Relaxed structures from a DFT study of C on Si's site near the interface of nitrided SiO2 on 4H-SiC(11-20)

They can include metastable forms and reference structures, such as a clean host or a free molecule. Learned potentials proposed many of the starting structures, and made any amorphous part.

A periodic cell (C69H4N12O60Si106, charge -1, net moment 1 μB), relaxed in HSE06:
251
Lattice="10.6618 0 0 0 10.0772 0 0.2082 1.0451 27.3764" pbc="T T T"
Si 2.606 0.231 0.618
C 2.806 2.185 0.568
Si 8.033 0.417 0.742
Si 0.98 2.796 0.674
Si 10.014 5.342 0.685
Si 6.239 7.838 0.738
C 6.318 9.707 0.718
Si 6.292 2.867 0.793
Si 4.626 5.306 0.79
N 0.996 10.04 0.779
N 7.875 2.165 0.933
N 0.908 4.577 0.86
N 6.242 4.618 0.913
N 4.669 7.053 0.911
C 0.972 7.425 0.923
N 10.24 7.055 0.976
Si 0.121 0.302 2.131
C 8.952 4.677 2.129
C 1.825 7.138 2.132
C 7.279 7.186 2.143
C 3.629 9.674 2.133
C 9.002 9.715 2.147
Si 5.38 0.271 2.203
C 0.026 2.185 2.206
Si 3.614 2.759 2.195
Si 8.928 2.797 2.203
C 3.615 4.651 2.224
Si 1.837 5.237 2.196
Si 7.2 5.302 2.198
Si 3.629 7.779 2.16
Si 9.095 7.815 2.152
C 5.373 2.154 2.254
Si 2.727 0.226 3.689
Si 8.095 0.25 3.715
C 2.707 2.131 3.721
Si 0.926 2.769 3.734
Si 9.847 5.295 3.715
C 4.519 7.188 3.734
Si 0.973 7.814 3.713
Si 6.324 7.809 3.708
C 0.954 9.695 3.728
C 6.308 9.698 3.726
C 8.073 2.154 3.763
Si 6.291 2.776 3.761
C 0.957 4.653 3.76
C 6.305 4.675 3.759
Si 4.513 5.289 3.751
C 9.858 7.194 3.756
Si 0.08 0.243 5.26
Si 5.41 0.246 5.258
C 0.065 2.137 5.288
C 5.394 2.143 5.286
Si 3.612 2.757 5.258
Si 8.957 2.766 5.284
C 3.623 4.649 5.284
C 8.958 4.659 5.268
Si 1.848 5.287 5.271
Si 7.184 5.292 5.28
C 1.865 7.181 5.259
C 7.189 7.186 5.266
Si 3.638 7.811 5.264
Si 8.966 7.811 5.269
C 3.631 9.698 5.257
C 8.962 9.696 5.272
C 2.731 2.14 6.813
C 8.06 2.144 6.826
Si 0.955 2.762 6.808
Si 6.284 2.767 6.811
C 0.959 4.653 6.816
C 6.29 4.657 6.82
Si 4.513 5.284 6.809
Si 9.848 5.287 6.801
C 4.52 7.181 6.813
C 9.853 7.181 6.81
Si 0.969 7.804 6.791
Si 6.296 7.806 6.795
C 0.964 9.691 6.817
C 6.293 9.694 6.804
Si 2.738 10.323 6.795
Si 8.071 10.327 6.801
C 5.393 2.142 8.347
Si 3.618 2.763 8.347
C 8.954 4.652 8.348
Si 1.845 5.283 8.342
Si 7.18 5.286 8.344
C 1.855 7.178 8.334
C 7.187 7.18 8.334
Si 3.63 7.804 8.342
Si 8.964 7.802 8.336
C 3.625 9.694 8.347
C 8.96 9.691 8.347
Si 5.402 10.325 8.331
C 0.065 2.137 8.353
Si 8.951 2.762 8.354
C 3.621 4.653 8.351
Si 0.074 10.321 8.352
C 2.724 2.138 9.9
C 8.055 2.138 9.898
Si 0.945 2.755 9.887
Si 6.278 2.765 9.874
C 0.952 4.646 9.883
C 6.286 4.655 9.886
Si 4.512 5.284 9.877
Si 9.838 5.277 9.881
C 4.525 7.181 9.887
C 9.855 7.173 9.873
Si 0.971 7.797 9.866
Si 6.301 7.803 9.863
C 0.962 9.687 9.91
C 6.293 9.692 9.867
Si 2.737 10.319 9.887
Si 8.07 10.321 9.879
C 5.392 2.149 11.409
C 10.714 2.129 11.426
Si 8.93 2.746 11.443
Si 3.603 2.765 11.437
C 8.935 4.641 11.431
C 3.63 4.658 11.418
Si 1.844 5.268 11.408
Si 7.162 5.286 11.42
C 1.864 7.176 11.393
C 7.192 7.183 11.396
Si 3.645 7.8 11.426
Si 8.979 7.8 11.402
C 3.625 9.697 11.438
C 8.954 9.692 11.425
Si 5.412 10.324 11.393
Si 10.73 10.309 11.457
Si 9.852 5.283 12.937
C 9.903 7.169 12.933
Si 1.009 7.788 12.944
Si 6.334 7.795 12.95
C 6.308 9.692 12.935
C 2.674 2.143 13.019
C 8.028 2.126 13.023
Si 0.898 2.717 12.988
Si 6.257 2.768 12.961
C 0.938 4.623 12.957
C 6.274 4.659 13.002
Si 4.489 5.288 12.974
C 4.567 7.171 12.996
Si 2.717 10.336 12.979
Si 8.086 10.297 12.989
C 0.962 9.676 13.064
N 5.227 2.138 14.24
N 2.025 7.102 14.209
N 7.338 7.134 14.248
N 10.583 2 14.304
N 3.496 4.624 14.288
N 9.024 9.575 14.329
Si 5.354 10.452 14.348
Si 3.645 2.873 14.448
Si 1.887 5.37 14.383
Si 7.247 5.38 14.448
Si 8.949 7.813 14.405
Si 9.003 2.764 14.512
C 9.005 4.668 14.529
Si 3.596 7.82 14.453
C 3.657 9.684 14.455
Si 10.61 10.327 14.554
H 3.149 10.041 15.359
O 6.331 10.092 15.575
O 0.923 5.161 15.705
O 9.652 7.111 15.719
H 8.428 2.271 15.782
O 6.463 4.945 15.798
Si 9.985 5.504 15.896
O 4.165 7.324 15.892
O 3.128 2.53 15.975
O 0.444 9.907 16.085
O 4.139 4.665 17.11
Si 5.719 5.04 17.21
Si 6.366 10 17.157
Si 3.314 3.308 17.402
O 9.541 5.078 17.394
Si 4.605 7.585 17.42
O 5.105 9.108 17.62
O 7.735 9.324 17.608
O 6.391 1.404 17.745
Si 0.524 9.965 17.724
O 5.803 6.552 17.758
O 0.406 1.433 18.139
O 1.899 3.552 18.114
O 6.381 3.982 18.23
O 1.926 9.405 18.309
O 3.389 7.314 18.444
O 4.202 2.479 18.48
O 10.046 9.161 18.56
Si 5.805 2.546 18.694
Si 0.923 2.651 19.045
Si 9.841 5.018 18.98
Si 8.5 9.283 19.023
O 0.407 6.014 19.338
O 10.277 3.525 19.41
Si 2.72 8.459 19.367
O 7.883 8.017 19.803
O 8.582 5.49 19.894
O 8.233 10.581 19.962
O 3.936 9.209 20.111
O 6.262 2.293 20.201
O 1.712 2.154 20.357
O 1.761 7.848 20.518
Si 0.627 6.739 20.773
Si 8.397 6.851 20.782
Si 7.159 1.191 20.975
O 9.869 7.363 21.251
Si 4.534 9.755 21.509
O 6.122 10.113 21.468
O 3.765 1.067 21.74
Si 2.342 1.801 21.797
O 0.992 5.659 21.923
O 7.404 6.644 22.029
O 7.97 1.992 22.122
O 4.218 8.651 22.64
O 1.287 10.922 22.572
O 2.651 3.13 22.665
O 9.603 4.113 22.651
O 6.92 4.264 22.928
Si 8.229 3.306 23.047
Si 10.792 5.107 23.19
Si 6.769 5.839 23.309
O 5.236 6.353 23.582
O 10.16 6.328 24
Si 4.8 7.904 23.958
Si 2.322 3.363 24.236
O 1.137 4.446 24.248
O 6.243 8.559 24.195
Si 1.01 10.81 24.173
O 10.088 10.876 24.37
O 8.448 2.832 24.578
O 7.655 6.004 24.662
O 1.661 9.495 24.798
O 1.736 2.002 24.862
O 8.842 8.264 24.958
O 7.536 10.529 24.962
O 3.592 3.805 25.107
Si 9.069 6.673 25.121
Si 8.832 1.382 25.178
O 3.801 8.168 25.213
Si 7.405 8.953 25.209
Si 2.684 9.107 25.999
Si 4.076 4.045 26.638
O 9.519 6.172 26.59
O 9.111 1.337 26.75
O 7.007 8.427 26.67
O 3.369 10.418 26.697
O 5.632 3.515 26.826
H 0.435 3.568 26.815
O 4.173 5.674 26.835
O 1.799 8.253 27.08
H 5.982 11.089 27.203

A periodic cell (C69H4N12O60Si106, charge -2), relaxed in HSE06:
251
Lattice="10.6618 0 0 0 10.0772 0 0.2082 1.0451 27.3764" pbc="T T T"
C 2.755 2.15 0.588
Si 2.745 0.144 0.664
Si 0.97 2.888 0.652
Si 9.912 5.428 0.677
C 6.324 9.697 0.742
Si 8.036 0.396 0.759
Si 6.282 2.873 0.807
N 0.855 4.637 0.84
Si 4.593 5.314 0.798
Si 6.201 7.819 0.764
N 7.855 2.144 0.931
N 6.215 4.622 0.916
N 9.762 7.05 0.858
N 4.627 7.055 0.903
C 1.878 8.155 0.976
N 1.193 9.509 0.959
C 0.061 2.086 2.124
C 8.925 4.621 2.147
Si 1.78 5.339 2.141
Si 8.978 7.754 2.122
Si 3.553 7.863 2.09
Si 0.125 0.159 2.153
Si 3.588 2.775 2.21
Si 8.925 2.758 2.19
C 3.561 4.674 2.22
Si 7.176 5.295 2.214
C 1.805 7.221 2.204
C 7.169 7.178 2.211
C 8.982 9.688 2.169
C 3.707 9.75 2.224
Si 5.425 0.298 2.252
C 5.365 2.18 2.268
Si 2.738 0.246 3.723
Si 8.097 0.239 3.735
C 2.693 2.145 3.742
Si 0.92 2.764 3.697
C 0.93 4.665 3.728
Si 4.482 5.323 3.743
Si 9.813 5.296 3.699
C 4.498 7.207 3.745
Si 0.917 7.801 3.721
Si 6.268 7.803 3.739
C 8.068 2.14 3.769
Si 6.284 2.788 3.77
C 6.274 4.674 3.774
C 9.802 7.191 3.761
C 0.953 9.691 3.766
C 6.318 9.702 3.766
Si 3.611 7.807 5.249
Si 0.066 0.248 5.273
Si 5.399 0.251 5.272
C 0.052 2.145 5.274
C 5.379 2.147 5.298
Si 3.599 2.773 5.265
Si 8.941 2.772 5.28
C 3.599 4.659 5.287
C 8.934 4.659 5.276
Si 1.819 5.287 5.254
Si 7.16 5.299 5.282
C 1.829 7.179 5.269
C 7.166 7.189 5.294
Si 8.94 7.804 5.272
C 3.619 9.7 5.285
C 8.958 9.694 5.295
C 2.715 2.144 6.823
C 8.045 2.145 6.832
Si 0.939 2.768 6.798
Si 6.268 2.772 6.814
C 0.938 4.655 6.815
C 6.268 4.66 6.83
Si 4.491 5.293 6.805
Si 9.826 5.29 6.797
C 4.495 7.186 6.823
C 9.834 7.182 6.825
Si 0.948 7.803 6.793
Si 6.272 7.808 6.803
C 0.951 9.695 6.832
C 6.279 9.697 6.824
Si 2.724 10.326 6.806
Si 8.057 10.327 6.807
Si 3.601 2.769 8.348
Si 1.827 5.287 8.334
Si 7.162 5.291 8.344
C 1.837 7.181 8.344
C 7.169 7.183 8.348
Si 3.612 7.807 8.343
Si 8.946 7.804 8.338
Si 5.387 10.329 8.338
C 5.377 2.145 8.356
C 10.711 2.141 8.353
Si 8.935 2.766 8.352
C 3.603 4.658 8.356
C 8.936 4.654 8.354
C 3.61 9.698 8.363
C 8.945 9.694 8.36
Si 10.721 10.323 8.354
C 2.708 2.142 9.908
C 8.039 2.142 9.905
Si 0.929 2.76 9.882
Si 6.263 2.77 9.875
C 0.936 4.65 9.885
C 6.27 4.658 9.892
Si 4.496 5.289 9.875
Si 9.822 5.281 9.878
C 4.51 7.185 9.896
C 9.84 7.176 9.882
Si 0.955 7.8 9.867
Si 6.286 7.807 9.867
C 0.947 9.691 9.919
C 6.279 9.695 9.878
Si 2.723 10.323 9.892
Si 8.056 10.325 9.882
C 10.7 2.133 11.428
C 5.378 2.153 11.415
Si 3.589 2.77 11.437
Si 8.916 2.751 11.442
C 8.921 4.645 11.434
C 3.617 4.662 11.422
Si 1.831 5.273 11.404
Si 7.149 5.291 11.417
C 1.851 7.18 11.399
C 7.179 7.187 11.405
Si 3.631 7.804 11.427
Si 8.966 7.804 11.404
C 3.611 9.702 11.447
C 8.941 9.696 11.433
Si 5.399 10.328 11.396
Si 10.717 10.313 11.457
Si 9.842 5.287 12.933
C 9.892 7.174 12.939
Si 0.998 7.792 12.945
C 6.296 9.696 12.941
C 2.661 2.147 13.026
C 8.015 2.13 13.027
Si 0.886 2.722 12.986
Si 6.245 2.773 12.96
C 0.927 4.628 12.957
C 6.263 4.664 13.003
Si 4.477 5.292 12.973
C 4.556 7.175 13.001
Si 6.322 7.8 12.952
Si 2.705 10.34 12.982
Si 8.074 10.301 12.991
C 0.951 9.681 13.068
N 5.218 2.144 14.243
N 2.015 7.108 14.215
N 10.572 2.006 14.306
N 3.487 4.629 14.293
N 7.327 7.14 14.254
N 9.013 9.58 14.335
Si 5.344 10.459 14.348
Si 3.636 2.877 14.447
Si 1.879 5.375 14.379
Si 7.24 5.385 14.44
Si 8.94 7.817 14.407
Si 8.991 2.769 14.509
C 8.997 4.672 14.526
Si 3.587 7.825 14.453
C 3.647 9.69 14.462
Si 10.599 10.333 14.548
H 3.139 10.045 15.366
O 6.327 10.11 15.575
O 0.917 5.164 15.703
O 9.641 7.112 15.723
H 8.42 2.281 15.784
O 6.461 4.946 15.792
Si 9.979 5.505 15.888
O 4.163 7.331 15.893
O 3.136 2.533 15.981
O 0.441 9.918 16.08
O 4.147 4.674 17.116
Si 5.727 5.048 17.206
Si 6.376 10.008 17.153
Si 3.329 3.312 17.403
O 9.548 5.067 17.387
Si 4.615 7.593 17.415
O 5.117 9.115 17.617
O 7.745 9.324 17.594
Si 0.53 9.97 17.715
O 6.408 1.407 17.753
O 5.815 6.561 17.75
O 0.417 1.434 18.147
O 1.914 3.554 18.113
O 6.396 3.993 18.222
O 1.937 9.408 18.284
O 3.407 7.323 18.448
O 4.223 2.49 18.482
O 10.057 9.156 18.547
Si 5.828 2.559 18.694
Si 0.944 2.653 19.048
Si 9.867 5.021 18.969
Si 8.511 9.28 19.009
O 0.431 6.026 19.313
O 10.303 3.532 19.412
Si 2.733 8.478 19.354
O 7.889 8.018 19.792
O 8.607 5.495 19.875
O 8.255 10.588 19.935
O 3.939 9.252 20.085
O 6.302 2.323 20.197
O 1.751 2.159 20.348
O 1.776 7.867 20.504
Si 0.646 6.752 20.751
Si 8.418 6.851 20.767
Si 7.195 1.204 20.959
O 9.889 7.383 21.215
O 6.142 10.137 21.427
Si 4.559 9.765 21.488
O 3.77 1.056 21.769
Si 2.352 1.807 21.804
O 1.008 5.669 21.892
O 7.439 6.61 22.008
O 8.027 1.975 22.104
O 1.262 0.876 22.552
O 9.662 4.091 22.646
O 4.306 8.618 22.584
O 2.664 3.132 22.672
O 6.982 4.228 22.928
Si 8.296 3.276 23.052
Si 10.82 5.128 23.179
Si 6.822 5.807 23.302
O 5.291 6.334 23.554
Si 4.928 7.906 23.906
O 10.155 6.35 23.951
O 6.392 8.529 24.099
Si 2.324 3.38 24.244
O 1.193 4.516 24.236
Si 1.044 10.801 24.163
O 10.132 10.753 24.424
O 8.542 2.769 24.563
O 7.69 5.973 24.651
O 1.867 9.549 24.705
O 1.661 2.048 24.851
O 7.581 10.5 25.022
O 3.601 3.77 25.12
Si 9.105 6.626 25.148
O 8.88 8.222 25.051
Si 8.894 1.33 25.218
O 3.987 8.244 25.175
Si 7.444 8.916 25.247
Si 2.894 9.221 25.933
O 9.56 6.003 26.546
O 3.518 10.605 26.587
Si 4.057 4.013 26.664
O 6.907 8.412 26.66
O 9.176 1.348 26.788
O 5.613 3.495 26.848
H 0.466 3.583 26.785
O 4.141 5.642 26.85
O 2.006 8.528 27.102
H 5.979 11.097 27.241

A periodic cell (C69H4N12O60Si106, charge -2), relaxed in HSE06:
251
Lattice="10.6618 0 0 0 10.0772 0 0.2082 1.0451 27.3764" pbc="T T T"
Si 2.604 0.23 0.629
C 2.8 2.182 0.574
Si 0.98 2.802 0.688
Si 10.018 5.342 0.696
Si 6.231 7.834 0.747
C 6.318 9.704 0.719
Si 8.031 0.413 0.752
Si 6.29 2.866 0.805
Si 4.623 5.306 0.8
N 0.995 10.014 0.786
N 7.875 2.162 0.935
N 0.91 4.58 0.864
N 6.24 4.618 0.914
N 4.659 7.055 0.914
C 0.982 7.378 0.939
N 10.255 7.053 0.979
Si 0.119 0.296 2.138
C 8.949 4.674 2.133
C 1.823 7.143 2.125
C 7.276 7.182 2.143
C 3.631 9.678 2.13
Si 5.38 0.271 2.208
C 0.027 2.179 2.205
Si 3.611 2.757 2.204
Si 8.929 2.794 2.212
C 3.614 4.644 2.224
Si 1.839 5.237 2.213
Si 7.196 5.299 2.206
Si 3.619 7.785 2.182
Si 9.093 7.818 2.154
C 9.002 9.714 2.15
C 5.373 2.152 2.26
Si 2.723 0.212 3.692
Si 8.099 0.246 3.72
C 2.706 2.124 3.728
Si 0.921 2.763 3.738
Si 9.848 5.294 3.717
C 4.521 7.182 3.734
Si 0.991 7.823 3.714
Si 6.324 7.805 3.707
C 0.945 9.701 3.731
C 6.308 9.695 3.728
C 8.071 2.15 3.769
Si 6.292 2.772 3.768
C 0.952 4.643 3.763
C 6.303 4.669 3.763
Si 4.509 5.29 3.752
C 9.865 7.193 3.751
Si 0.072 0.243 5.261
Si 5.406 0.244 5.26
C 0.06 2.134 5.296
C 5.392 2.139 5.29
Si 3.61 2.754 5.264
Si 8.955 2.765 5.287
C 3.621 4.646 5.285
C 8.957 4.657 5.269
Si 1.846 5.287 5.268
Si 7.183 5.288 5.281
C 1.861 7.174 5.257
C 7.188 7.181 5.261
Si 3.628 7.811 5.252
Si 8.967 7.809 5.266
C 3.629 9.696 5.258
C 8.958 9.691 5.275
C 2.726 2.136 6.818
C 8.057 2.139 6.831
Si 0.952 2.759 6.812
Si 6.281 2.765 6.812
C 0.959 4.647 6.818
C 6.29 4.653 6.821
Si 4.512 5.282 6.806
Si 9.85 5.285 6.798
C 4.519 7.179 6.806
C 9.855 7.176 6.805
Si 0.969 7.8 6.783
Si 6.296 7.805 6.79
C 0.962 9.688 6.818
C 6.291 9.692 6.806
Si 2.737 10.319 6.796
Si 8.069 10.318 6.801
Si 3.615 2.762 8.345
C 8.953 4.649 8.347
Si 1.846 5.282 8.337
Si 7.181 5.285 8.339
C 1.855 7.176 8.328
C 7.187 7.177 8.329
Si 3.628 7.804 8.335
Si 8.962 7.801 8.325
C 3.624 9.691 8.347
C 8.959 9.689 8.347
Si 0.073 10.319 8.35
Si 5.398 10.321 8.327
C 5.39 2.139 8.35
C 10.723 2.134 8.358
Si 8.95 2.76 8.355
C 3.621 4.651 8.351
C 2.722 2.134 9.902
C 8.051 2.135 9.9
Si 0.941 2.754 9.884
Si 6.277 2.763 9.873
C 0.953 4.644 9.883
C 6.287 4.651 9.885
Si 4.512 5.283 9.872
Si 9.839 5.274 9.875
C 4.527 7.178 9.882
C 9.856 7.17 9.866
Si 0.974 7.797 9.859
Si 6.302 7.801 9.854
C 0.961 9.685 9.91
C 6.293 9.689 9.867
Si 2.736 10.312 9.882
Si 8.072 10.319 9.876
C 5.391 2.146 11.41
C 10.712 2.126 11.428
Si 8.93 2.745 11.438
Si 3.604 2.763 11.434
C 8.935 4.639 11.429
C 3.632 4.655 11.417
Si 1.847 5.268 11.4
Si 7.164 5.285 11.413
C 1.865 7.173 11.389
C 7.193 7.181 11.391
Si 3.644 7.799 11.413
Si 8.981 7.799 11.392
C 3.626 9.695 11.436
C 8.954 9.689 11.424
Si 5.413 10.323 11.388
Si 10.73 10.305 11.45
Si 9.853 5.281 12.929
C 9.905 7.167 12.928
Si 1.01 7.787 12.934
Si 6.337 7.794 12.941
C 6.31 9.69 12.934
C 2.673 2.141 13.02
C 8.028 2.122 13.024
Si 0.897 2.715 12.984
Si 6.256 2.766 12.957
C 0.939 4.62 12.954
C 6.276 4.657 13
Si 4.49 5.285 12.967
C 4.569 7.168 12.991
Si 2.719 10.334 12.973
Si 8.087 10.293 12.981
C 0.965 9.675 13.065
N 5.229 2.137 14.243
N 2.026 7.101 14.206
N 7.339 7.134 14.246
N 10.585 1.999 14.307
N 3.498 4.624 14.289
N 9.026 9.575 14.329
Si 5.354 10.45 14.339
Si 3.646 2.872 14.439
Si 1.888 5.369 14.375
Si 7.251 5.38 14.437
Si 3.598 7.817 14.442
Si 8.951 7.812 14.394
Si 9.003 2.761 14.506
C 9.007 4.665 14.526
C 3.659 9.682 14.452
Si 10.612 10.325 14.546
H 3.15 10.037 15.356
O 6.328 10.096 15.575
O 0.926 5.163 15.704
O 9.651 7.111 15.715
H 8.43 2.273 15.78
O 6.468 4.948 15.796
Si 9.987 5.505 15.885
O 4.163 7.326 15.891
O 3.13 2.531 15.973
O 0.443 9.912 16.088
O 4.141 4.668 17.112
Si 5.721 5.043 17.203
Si 6.365 10.002 17.152
Si 3.316 3.31 17.394
O 9.547 5.084 17.391
Si 4.605 7.587 17.414
O 5.108 9.109 17.623
O 7.735 9.327 17.609
Si 0.524 9.97 17.721
O 6.392 1.403 17.752
O 5.802 6.553 17.759
O 0.409 1.436 18.149
O 1.904 3.555 18.117
O 6.381 3.986 18.227
O 1.924 9.409 18.312
O 3.392 7.319 18.445
O 4.202 2.483 18.477
O 10.046 9.167 18.564
Si 5.805 2.551 18.69
Si 0.927 2.657 19.048
Si 9.846 5.025 18.974
Si 8.499 9.289 19.022
O 0.413 6.02 19.338
O 10.282 3.533 19.41
Si 2.722 8.464 19.366
O 7.884 8.024 19.806
O 8.588 5.498 19.89
O 8.232 10.588 19.962
O 3.935 9.218 20.111
O 6.261 2.303 20.199
O 1.714 2.165 20.365
O 1.767 7.851 20.52
Si 0.63 6.744 20.774
Si 8.4 6.856 20.781
Si 7.158 1.2 20.974
O 9.873 7.371 21.248
Si 4.533 9.761 21.51
O 6.121 10.123 21.465
O 3.764 1.073 21.743
Si 2.34 1.808 21.807
O 0.991 5.664 21.924
O 7.408 6.646 22.026
O 7.971 2.001 22.118
O 4.221 8.652 22.636
O 1.285 10.928 22.576
O 2.652 3.135 22.675
O 9.604 4.119 22.653
O 6.922 4.27 22.927
Si 8.23 3.312 23.051
Si 10.792 5.115 23.195
Si 6.772 5.846 23.312
O 5.239 6.359 23.577
O 10.157 6.339 23.998
Si 4.803 7.91 23.961
Si 2.322 3.37 24.25
O 1.139 4.456 24.249
O 6.25 8.562 24.185
Si 1.007 10.812 24.18
O 10.085 10.879 24.369
O 8.449 2.833 24.578
O 7.659 6.008 24.661
O 1.666 9.498 24.794
O 1.727 2.009 24.864
O 8.838 8.27 24.962
O 7.534 10.533 24.954
O 3.592 3.807 25.116
Si 9.071 6.679 25.131
Si 8.83 1.383 25.185
O 3.803 8.178 25.208
Si 7.4 8.958 25.216
Si 2.686 9.114 26.009
O 9.525 6.175 26.59
Si 4.074 4.045 26.656
O 6.989 8.429 26.666
O 3.367 10.429 26.692
O 9.108 1.336 26.751
O 5.631 3.515 26.831
H 0.442 3.572 26.823
O 4.173 5.675 26.837
O 1.801 8.26 27.078
H 5.981 11.088 27.207
